Relaxed structures: Fm-3m Co2MnSi(111) on Fm-3m Co(111)

3 cells of Co2MnSi(111) on 7 of Co(111), with [11-2] along [2-31]; the film is strained by −4.0% and −4.0% in the plane and +4.4% along its normal. The learned potential PET-MAD placed the film on the substrate, for up to three pairs of terminations. DFT then relaxed up to 6 Å on each side of the interface, with the rest of the substrate held and the rest of the film rigid, and the same atoms of each slab alone.

The interface (66 Co, 12 Mn and 12 Si atoms), relaxed in r2SCAN+rVV10:
90
Lattice="-1.2382 6.4341 0 -4.953 -4.2894 0 0 0 38.4" pbc="T T F"
Co -4.953 -1.43 6.925
Co -2.477 -1.43 6.925
Co -3.715 0.715 6.925
Co -1.238 0.715 6.925
Co -4.953 2.86 6.925
Co -2.477 2.86 6.925
Co -1.238 5.004 6.925
Co -4.953 -2.86 8.947
Co -3.715 -0.715 8.947
Co -1.238 -0.715 8.947
Co -4.953 1.43 8.947
Co -2.477 1.43 8.947
Co -3.715 3.574 8.947
Co -1.238 3.575 8.947
Co -3.715 -2.145 10.969
Co -4.953 0 10.969
Co -2.477 0 10.969
Co 0 0 10.969
Co -3.715 2.145 10.969
Co -1.238 2.145 10.969
Co -2.477 4.289 10.969
Co -4.952 -1.418 12.983
Co -2.482 -1.438 12.987
Co -3.711 0.715 13.007
Co -1.243 0.704 12.986
Co -4.936 2.857 12.983
Co -2.459 2.853 12.986
Co -1.234 5.017 12.987
Co -4.947 -2.856 14.913
Co -3.71 -0.719 15.032
Co -1.269 -0.743 15.021
Co -4.955 1.444 15.036
Co -2.461 1.436 15.035
Co -3.662 3.56 15.014
Co -1.238 3.627 15.013
Co -3.671 -2.277 16.896
Co -0.128 0.054 16.905
Co -1.123 2.251 16.899
Co -4.885 -0.011 17.076
Co -2.481 0.065 17.08
Co -3.752 2.11 17.08
Co -2.468 4.295 17.736
Mn -3.385 -1.202 18.928
Mn -5.525 1.396 18.931
Mn -2.2 1.951 18.928
Co -5.493 -0.77 19.718
Co -1.523 -0.093 19.719
Co -4.094 3.008 19.716
Si -4.941 -2.86 20.614
Si -3.703 0.715 20.613
Si -2.465 4.289 20.674
Co -3.302 -1.413 21.398
Co -5.748 1.431 21.4
Co -2.061 2.127 21.398
Mn -5.365 -0.721 22.227
Mn -1.631 -0.006 22.227
Mn -4.116 2.872 22.226
Co -4.943 -2.86 23.085
Co -3.706 0.715 23.074
Co -2.466 4.29 23.1
Si -3.295 -1.426 23.891
Si -5.764 1.431 23.892
Si -2.056 2.14 23.89
Co -5.357 -0.715 24.692
Co -1.642 0 24.692
Co -4.119 2.86 24.692
Mn -4.944 -2.86 25.532
Mn -3.706 0.715 25.532
Mn -2.468 4.289 25.532
Co -3.293 -1.43 26.372
Co -5.769 1.43 26.372
Co -2.055 2.145 26.372
Si -5.357 -0.715 27.212
Si -1.642 0 27.212
Si -4.119 2.86 27.212
Co -4.944 -2.86 28.052
Co -3.706 0.715 28.052
Co -2.468 4.289 28.052
Mn -3.293 -1.43 28.892
Mn -5.769 1.43 28.892
Mn -2.055 2.145 28.892
Co -5.357 -0.715 29.731
Co -1.642 0 29.731
Co -4.119 2.86 29.731
Si -4.944 -2.86 30.571
Si -3.706 0.715 30.571
Si -2.468 4.289 30.571
Co -3.293 -1.43 31.411
Co -5.769 1.43 31.411
Co -2.055 2.145 31.411

The strained slab of Fm-3m Co2MnSi(111) alone (24 Co, 12 Mn and 12 Si atoms), relaxed in r2SCAN+rVV10:
48
Lattice="-1.2382 6.4341 0 -4.953 -4.2894 0 0 0 25.6" pbc="T T F"
Mn -3.298 -1.477 6.475
Mn -5.774 1.383 6.475
Mn -2.059 2.097 6.475
Co -5.362 -0.762 7.58
Co -1.647 -0.047 7.58
Co -4.123 2.813 7.58
Si -4.949 -2.906 8.183
Si -3.711 0.668 8.183
Si -2.472 4.242 8.183
Co -3.297 -1.477 9.094
Co -5.773 1.382 9.094
Co -2.058 2.097 9.094
Mn -5.36 -0.762 9.935
Mn -1.646 -0.047 9.935
Mn -4.122 2.812 9.935
Co -4.948 -2.907 10.766
Co -3.71 0.668 10.766
Co -2.471 4.242 10.766
Si -3.296 -1.477 11.559
Si -5.772 1.382 11.559
Si -2.058 2.097 11.559
Co -5.361 -0.762 12.38
Co -1.646 -0.047 12.38
Co -4.122 2.812 12.38
Mn -4.948 -2.907 13.22
Mn -3.71 0.668 13.22
Mn -2.471 4.242 13.22
Co -3.297 -1.477 14.06
Co -5.773 1.383 14.06
Co -2.059 2.098 14.06
Si -5.361 -0.762 14.9
Si -1.646 -0.047 14.9
Si -4.122 2.812 14.9
Co -4.948 -2.907 15.739
Co -3.71 0.668 15.739
Co -2.471 4.242 15.739
Mn -3.297 -1.477 16.579
Mn -5.773 1.383 16.579
Mn -2.059 2.098 16.579
Co -5.361 -0.762 17.419
Co -1.646 -0.047 17.419
Co -4.122 2.812 17.419
Si -4.948 -2.907 18.259
Si -3.71 0.668 18.259
Si -2.471 4.242 18.259
Co -3.297 -1.477 19.099
Co -5.773 1.383 19.099
Co -2.059 2.098 19.099

The interface (66 Co, 12 Mn and 12 Si atoms), relaxed in r2SCAN+rVV10:
90
Lattice="-1.2382 6.4341 0 -4.953 -4.2894 0 0 0 38.4" pbc="T T F"
Co -4.953 -1.43 6.906
Co -2.477 -1.43 6.906
Co -3.715 0.715 6.906
Co -1.238 0.715 6.906
Co -4.953 2.86 6.906
Co -2.477 2.86 6.906
Co -1.238 5.004 6.906
Co -4.953 -2.86 8.928
Co -3.715 -0.715 8.928
Co -1.238 -0.715 8.928
Co -4.953 1.43 8.928
Co -2.477 1.43 8.928
Co -3.715 3.574 8.928
Co -1.238 3.575 8.928
Co -3.715 -2.145 10.95
Co -4.953 0 10.95
Co -2.477 0 10.95
Co 0 0 10.95
Co -3.715 2.145 10.95
Co -1.238 2.145 10.95
Co -2.477 4.289 10.95
Co -1.239 0.715 12.948
Co -4.96 -1.429 12.963
Co -2.492 -1.434 12.973
Co -3.715 0.709 12.963
Co -4.944 2.847 12.976
Co -2.471 2.875 12.976
Co -1.233 5.005 12.967
Co -4.931 -2.873 14.947
Co -1.27 -0.728 14.943
Co -2.481 1.468 14.941
Co -3.751 -0.735 15.03
Co -4.922 1.416 15.04
Co -3.717 3.58 15.015
Co -1.242 3.614 15.05
Co -0.071 -0.055 16.872
Co -2.504 0.086 16.857
Co -1.167 2.105 16.882
Co -3.738 -2.181 17.017
Co -3.674 2.162 17.018
Co -2.514 4.333 17.025
Co -4.956 0 17.654
Si -2.882 -0.824 18.812
Si -5.258 2.207 18.814
Si -1.732 2.94 18.821
Co -3.275 1.367 19.348
Co -4.6 -2.111 19.367
Co -1.996 5.065 19.37
Mn -1.23 0.726 20.248
Mn -3.703 3.58 20.207
Mn -4.936 0.013 20.284
Co -2.871 -0.72 21.145
Co -5.346 2.167 21.147
Co -1.65 2.873 21.15
Si -4.532 -2.133 21.961
Si -3.289 1.435 21.96
Si -2.047 5.017 21.962
Co -4.94 0.01 22.747
Co -1.226 0.725 22.74
Co -3.701 3.584 22.731
Mn -2.875 -0.707 23.611
Mn -5.352 2.157 23.612
Mn -1.641 2.869 23.612
Co -4.528 -2.135 24.419
Co -3.29 1.439 24.419
Co -2.051 5.014 24.419
Si -4.941 0.009 25.259
Si -1.226 0.724 25.259
Si -3.702 3.584 25.259
Co -2.877 -0.705 26.099
Co -5.353 2.154 26.099
Co -1.639 2.869 26.099
Mn -4.528 -2.135 26.939
Mn -3.29 1.439 26.939
Mn -2.051 5.014 26.939
Co -4.941 0.009 27.779
Co -1.226 0.724 27.779
Co -3.702 3.584 27.779
Si -2.877 -0.705 28.619
Si -5.353 2.154 28.619
Si -1.639 2.869 28.619
Co -4.528 -2.135 29.458
Co -3.29 1.439 29.458
Co -2.051 5.014 29.458
Mn -4.941 0.009 30.298
Mn -1.226 0.724 30.298
Mn -3.702 3.584 30.298
Co -2.877 -0.705 31.138
Co -5.353 2.154 31.138
Co -1.639 2.869 31.138

The strained slab of Fm-3m Co2MnSi(111) alone (24 Co, 12 Mn and 12 Si atoms), relaxed in r2SCAN+rVV10:
48
Lattice="-1.2382 6.4341 0 -4.953 -4.2894 0 0 0 25.6" pbc="T T F"
Si -2.255 -0.822 6.811
Si -4.731 2.037 6.811
Si -1.016 2.752 6.811
Co -3.905 -2.252 7.506
Co -2.667 1.322 7.506
Co -1.429 4.897 7.506
Mn -4.318 -0.107 8.15
Mn -0.604 0.608 8.15
Mn -3.08 3.467 8.15
Co -2.255 -0.822 9.149
Co -4.731 2.037 9.149
Co -1.016 2.752 9.149
Si -3.905 -2.252 9.919
Si -2.667 1.322 9.919
Si -1.429 4.897 9.919
Co -4.317 -0.108 10.705
Co -0.602 0.607 10.705
Co -3.079 3.467 10.705
Mn -2.252 -0.823 11.579
Mn -4.729 2.036 11.579
Mn -1.014 2.751 11.579
Co -3.902 -2.253 12.38
Co -2.664 1.321 12.38
Co -1.426 4.896 12.38
Si -4.315 -0.109 13.22
Si -0.6 0.606 13.22
Si -3.076 3.466 13.22
Co -2.251 -0.824 14.06
Co -4.728 2.036 14.06
Co -1.013 2.751 14.06
Mn -3.902 -2.253 14.9
Mn -2.664 1.321 14.9
Mn -1.426 4.896 14.9
Co -4.315 -0.109 15.739
Co -0.6 0.606 15.739
Co -3.076 3.466 15.739
Si -2.251 -0.824 16.579
Si -4.728 2.036 16.579
Si -1.013 2.751 16.579
Co -3.902 -2.253 17.419
Co -2.664 1.321 17.419
Co -1.426 4.896 17.419
Mn -4.315 -0.109 18.259
Mn -0.6 0.606 18.259
Mn -3.076 3.466 18.259
Co -2.251 -0.824 19.099
Co -4.728 2.036 19.099
Co -1.013 2.751 19.099

The interface (66 Co, 12 Mn and 12 Si atoms), relaxed in r2SCAN+rVV10:
90
Lattice="-1.2382 6.4341 0 -4.953 -4.2894 0 0 0 38.4" pbc="T T F"
Co -4.953 -1.43 6.883
Co -2.477 -1.43 6.883
Co -3.715 0.715 6.883
Co -1.238 0.715 6.883
Co -4.953 2.86 6.883
Co -2.477 2.86 6.883
Co -1.238 5.004 6.883
Co -4.953 -2.86 8.905
Co -3.715 -0.715 8.905
Co -1.238 -0.715 8.905
Co -4.953 1.43 8.905
Co -2.477 1.43 8.905
Co -3.715 3.574 8.905
Co -1.238 3.575 8.905
Co -3.715 -2.145 10.927
Co -4.953 0 10.927
Co -2.477 0 10.927
Co 0 0 10.927
Co -3.715 2.145 10.927
Co -1.238 2.145 10.927
Co -2.477 4.289 10.927
Co -2.48 -1.428 12.948
Co -4.949 2.858 12.924
Co -4.943 -1.414 12.951
Co -3.704 0.719 12.951
Co -1.234 0.708 12.95
Co -2.462 2.845 12.955
Co -1.249 5.002 12.953
Co -4.935 -2.825 14.9
Co -4.977 1.427 14.909
Co -3.686 3.552 14.905
Co -3.714 -0.669 15.025
Co -1.267 -0.739 15.019
Co -2.43 1.417 15.036
Co -1.229 3.579 14.972
Co -3.591 -2.162 16.873
Co -0.042 0.114 16.869
Co -3.79 2.067 16.888
Co -5.022 0.06 17.031
Co -1.135 2.199 17.025
Co -2.47 4.196 17.021
Co -2.455 0.002 17.668
Co -4.219 -1.323 18.804
Co -2.699 2.209 18.798
Co -1.63 5.563 18.801
Mn -4.451 0.821 19.499
Mn -0.723 1.337 19.493
Mn -3.373 4.286 19.492
Co -2.436 0.003 20.408
Co -1.198 3.578 20.437
Co -4.913 2.865 20.491
Si -4.104 -1.414 21.225
Si -2.831 2.158 21.221
Si -1.613 5.703 21.222
Co -4.493 0.727 22.028
Co -0.783 1.423 22.027
Co -3.271 4.296 22.027
Mn -2.437 0.004 22.862
Mn -4.913 2.864 22.882
Mn -1.198 3.578 22.858
Co -4.089 -1.424 23.711
Co -2.847 2.149 23.71
Co -1.612 5.721 23.71
Si -4.5 0.719 24.492
Si -0.785 1.434 24.492
Si -3.261 4.293 24.492
Co -2.436 0.004 25.332
Co -4.912 2.863 25.332
Co -1.198 3.578 25.332
Mn -4.087 -1.426 26.172
Mn -2.849 2.148 26.172
Mn -1.61 5.723 26.172
Co -4.5 0.719 27.012
Co -0.785 1.434 27.012
Co -3.261 4.293 27.012
Si -2.436 0.004 27.851
Si -4.912 2.863 27.851
Si -1.198 3.578 27.851
Co -4.087 -1.426 28.691
Co -2.849 2.148 28.691
Co -1.61 5.723 28.691
Mn -4.5 0.719 29.531
Mn -0.785 1.434 29.531
Mn -3.261 4.293 29.531
Co -2.436 0.004 30.371
Co -4.912 2.863 30.371
Co -1.198 3.578 30.371
Si -4.087 -1.426 31.211
Si -2.849 2.148 31.211
Si -1.61 5.723 31.211

The strained slab of Fm-3m Co2MnSi(111) alone (24 Co, 12 Mn and 12 Si atoms), relaxed in r2SCAN+rVV10:
48
Lattice="-1.2382 6.4341 0 -4.953 -4.2894 0 0 0 25.6" pbc="T T F"
Co -3.967 -1.373 6.623
Co -2.729 2.202 6.623
Co -1.491 5.776 6.623
Mn -4.38 0.772 7.482
Mn -0.665 1.487 7.482
Mn -3.141 4.346 7.482
Co -2.316 0.057 8.305
Co -4.792 2.916 8.305
Co -1.077 3.631 8.305
Si -3.967 -1.373 9.076
Si -2.729 2.202 9.076
Si -1.491 5.776 9.076
Co -4.38 0.772 9.931
Co -0.665 1.487 9.931
Co -3.142 4.346 9.931
Mn -2.317 0.057 10.753
Mn -4.793 2.917 10.753
Mn -1.079 3.632 10.753
Co -3.968 -1.372 11.597
Co -2.73 2.202 11.597
Co -1.492 5.777 11.597
Si -4.381 0.772 12.38
Si -0.666 1.487 12.38
Si -3.142 4.347 12.38
Co -2.317 0.057 13.22
Co -4.793 2.917 13.22
Co -1.079 3.632 13.22
Mn -3.968 -1.372 14.06
Mn -2.73 2.202 14.06
Mn -1.491 5.777 14.06
Co -4.381 0.772 14.9
Co -0.666 1.487 14.9
Co -3.142 4.347 14.9
Si -2.317 0.057 15.739
Si -4.793 2.917 15.739
Si -1.079 3.632 15.739
Co -3.968 -1.372 16.579
Co -2.73 2.202 16.579
Co -1.491 5.777 16.579
Mn -4.381 0.772 17.419
Mn -0.666 1.487 17.419
Mn -3.142 4.347 17.419
Co -2.317 0.057 18.259
Co -4.793 2.917 18.259
Co -1.079 3.632 18.259
Si -3.968 -1.372 19.099
Si -2.73 2.202 19.099
Si -1.491 5.777 19.099
